Relaxed structures: Te3As4

A uniaxial stress strained Te3As4 along [0001]. Positive strain is tensile. The atoms and the rest of the lattice relaxed, so that the only stress is the imposed one.

Te3As4 (R-3m), relaxed in r2SCAN+D3(BJ) (VASP):
{"group": "R-3m", "cell": {"a": 3.966, "c": 79.478}, "sites": [["As", "6c", 0, 0, 0.0283], ["As", "6c", 0, 0, 0.2539], ["As", "6c", 0, 0, 0.3204], ["As", "6c", 0, 0, 0.4599], ["Te", "6c", 0, 0, 0.103], ["Te", "6c", 0, 0, 0.1864], ["Te", "6c", 0, 0, 0.3924]]}

Te3As4 (R-3m), relaxed in rev-vdW-DF2 (VASP):
{"group": "R-3m", "cell": {"a": 4.014, "c": 78.55}, "sites": [["As", "6c", 0, 0, 0.0288], ["As", "6c", 0, 0, 0.2539], ["As", "6c", 0, 0, 0.3204], ["As", "6c", 0, 0, 0.4608], ["Te", "6c", 0, 0, 0.1035], ["Te", "6c", 0, 0, 0.185], ["Te", "6c", 0, 0, 0.392]]}

Te3As4 (R-3m), -3% uniaxial strain along [0001], relaxed in r2SCAN+D3(BJ) (VASP):
{"group": "R-3m", "cell": {"a": 3.99, "c": 77.09}, "sites": [["As", "6c", 0, 0, 0.0285], ["As", "6c", 0, 0, 0.2542], ["As", "6c", 0, 0, 0.3205], ["As", "6c", 0, 0, 0.4604], ["Te", "6c", 0, 0, 0.1032], ["Te", "6c", 0, 0, 0.1854], ["Te", "6c", 0, 0, 0.3917]]}

Te3As4 (R-3m), -3% uniaxial strain along [0001], relaxed in rev-vdW-DF2 (VASP):
{"group": "R-3m", "cell": {"a": 4.044, "c": 76.194}, "sites": [["As", "6c", 0, 0, 0.0289], ["As", "6c", 0, 0, 0.2541], ["As", "6c", 0, 0, 0.3205], ["As", "6c", 0, 0, 0.4613], ["Te", "6c", 0, 0, 0.1036], ["Te", "6c", 0, 0, 0.1841], ["Te", "6c", 0, 0, 0.3914]]}

Te3As4 (R-3m), -1.5% uniaxial strain along [0001], relaxed in r2SCAN+D3(BJ) (VASP):
{"group": "R-3m", "cell": {"a": 3.978, "c": 78.282}, "sites": [["As", "6c", 0, 0, 0.0284], ["As", "6c", 0, 0, 0.2541], ["As", "6c", 0, 0, 0.3204], ["As", "6c", 0, 0, 0.4601], ["Te", "6c", 0, 0, 0.1031], ["Te", "6c", 0, 0, 0.1859], ["Te", "6c", 0, 0, 0.392]]}

Te3As4 (R-3m), -1.5% uniaxial strain along [0001], relaxed in rev-vdW-DF2 (VASP):
{"group": "R-3m", "cell": {"a": 4.028, "c": 77.372}, "sites": [["As", "6c", 0, 0, 0.0288], ["As", "6c", 0, 0, 0.254], ["As", "6c", 0, 0, 0.3205], ["As", "6c", 0, 0, 0.4611], ["Te", "6c", 0, 0, 0.1036], ["Te", "6c", 0, 0, 0.1845], ["Te", "6c", 0, 0, 0.3917]]}

Te3As4 (R-3m), +1.5% uniaxial strain along [0001], relaxed in r2SCAN+D3(BJ) (VASP):
{"group": "R-3m", "cell": {"a": 3.956, "c": 80.667}, "sites": [["As", "6c", 0, 0, 0.0282], ["As", "6c", 0, 0, 0.2536], ["As", "6c", 0, 0, 0.3203], ["As", "6c", 0, 0, 0.4597], ["Te", "6c", 0, 0, 0.1031], ["Te", "6c", 0, 0, 0.1869], ["Te", "6c", 0, 0, 0.3929]]}

Te3As4 (R-3m), +1.5% uniaxial strain along [0001], relaxed in rev-vdW-DF2 (VASP):
{"group": "R-3m", "cell": {"a": 4.001, "c": 79.729}, "sites": [["As", "6c", 0, 0, 0.0287], ["As", "6c", 0, 0, 0.2539], ["As", "6c", 0, 0, 0.3203], ["As", "6c", 0, 0, 0.4604], ["Te", "6c", 0, 0, 0.1033], ["Te", "6c", 0, 0, 0.1856], ["Te", "6c", 0, 0, 0.3922]]}

Te3As4 (R-3m), +3% uniaxial strain along [0001], relaxed in r2SCAN+D3(BJ) (VASP):
{"group": "R-3m", "cell": {"a": 3.946, "c": 81.859}, "sites": [["As", "6c", 0, 0, 0.028], ["As", "6c", 0, 0, 0.2534], ["As", "6c", 0, 0, 0.3203], ["As", "6c", 0, 0, 0.4595], ["Te", "6c", 0, 0, 0.1031], ["Te", "6c", 0, 0, 0.1873], ["Te", "6c", 0, 0, 0.3934]]}

Te3As4 (R-3m), +3% uniaxial strain along [0001], relaxed in rev-vdW-DF2 (VASP):
{"group": "R-3m", "cell": {"a": 3.989, "c": 80.907}, "sites": [["As", "6c", 0, 0, 0.0286], ["As", "6c", 0, 0, 0.2538], ["As", "6c", 0, 0, 0.3203], ["As", "6c", 0, 0, 0.4601], ["Te", "6c", 0, 0, 0.1032], ["Te", "6c", 0, 0, 0.1862], ["Te", "6c", 0, 0, 0.3925]]}

Te3As4 (R-3m), +3% uniaxial strain along [0001], other dimensions held, relaxed in r2SCAN+D3(BJ) (VASP):
{"group": "R-3m", "cell": {"a": 3.966, "c": 81.859}, "sites": [["As", "6c", 0, 0, 0.0279], ["As", "6c", 0, 0, 0.2535], ["As", "6c", 0, 0, 0.3203], ["As", "6c", 0, 0, 0.4593], ["Te", "6c", 0, 0, 0.1029], ["Te", "6c", 0, 0, 0.1876], ["Te", "6c", 0, 0, 0.3933]]}

Te3As4 (R-3m), +3% uniaxial strain along [0001], other dimensions held, relaxed in rev-vdW-DF2 (VASP):
{"group": "R-3m", "cell": {"a": 4.014, "c": 80.907}, "sites": [["As", "6c", 0, 0, 0.0285], ["As", "6c", 0, 0, 0.254], ["As", "6c", 0, 0, 0.3203], ["As", "6c", 0, 0, 0.4598], ["Te", "6c", 0, 0, 0.1029], ["Te", "6c", 0, 0, 0.1866], ["Te", "6c", 0, 0, 0.3924]]}
